Monoclinic La2Lu2S4TeSe from first principles

La2Lu2S4TeSe was built from Y2S2Se (Immm; itself a constructed crystal) by replacing 50% of the Se by Te in an ordered pattern, then replacing Y by Lu, then replacing 50% of the Lu by La in an ordered pattern.

We optimised the atoms and lattice with plane-wave HSE06 in our DFT code, keeping the symmetry. For comparison we relaxed it with r2SCAN (our DFT code) and the machine-learned potential PET-OMAD-S.

Computing times, on virtual CPUs of a shared AMD EPYC server
Method | k-points | One run
HSE06 (our DFT code) | 3×3×3 | 91 s on 2 CPUs
r2SCAN (our DFT code) | 5×4×5 | 2.8 min on 1 CPU
r2SCAN+D4+SOC (our DFT code) | 5×4×5 | 1.8 min on 4 CPUs
HISS (our DFT code) | 3×3×3 | 94 s on 2 CPUs
PET-OMAD-S | n/a | under 1 s on 1 CPU
One run is the wall time to compute the 10-atom cell from scratch, at fixed geometry with those k-points, plus any analysis of its bands, orbitals and charges, which differs between methods. Semilocal runs correct the energies, forces and stresses of HSE06 (our DFT code) and HISS (our DFT code) for a coarse k-mesh, and a single run's time leaves them out.

Spin-orbit coupling is left out of the properties listed below, though the crystal holds Te. The formation energy's elemental references include the S8 molecule. The HSE06 k-mesh is coarse, which can put its gap about 0.05 eV off.

Monoclinic, C2 (No. 5), with a = 6.840 Å, b = 13.600 Å, c = 6.841 Å, β = 103.8°
S 2b (0, 0.0481, 1/2), 2a (0, 0.5528, 0), 2b (0, 0.4689, 1/2), 2a (0, 0.9619, 0)
Te 2b (0, 0.7398, 1/2)
Se 2a (0, 0.2384, 0)
La 4c (0.241, 0.4077, 0.247)
Lu 4c (0.239, 0.0874, 0.243)

La has 4 S at 2.79 to 2.89, 1 Se at 3.09 and 1 Te at 3.15 Å; Lu has 4 S at 2.66 to 2.75, 1 Se at 2.89 and 1 Te at 3.01 Å.

Band gap (eV): HSE06 gives 2.73, r2SCAN gives 2.28
Formation energy (eV/atom): HSE06 gives −2.169, r2SCAN gives −2.227, PET-OMAD-S gives −1.793
Volume per atom (Å³): HSE06 gives 30.90, r2SCAN gives 30.79, PET-OMAD-S gives 30.05
Harmonic-mean electron mass (m_e): r2SCAN gives 0.557

In HSE06 the gap is indirect. PBEsol in the program GPAW has no result, as it didn't converge within the allowed steps.

At 0 K, HSE06 finds no imaginary vibration at the zone centre, though PBEsol in our DFT code finds it unstable against strain.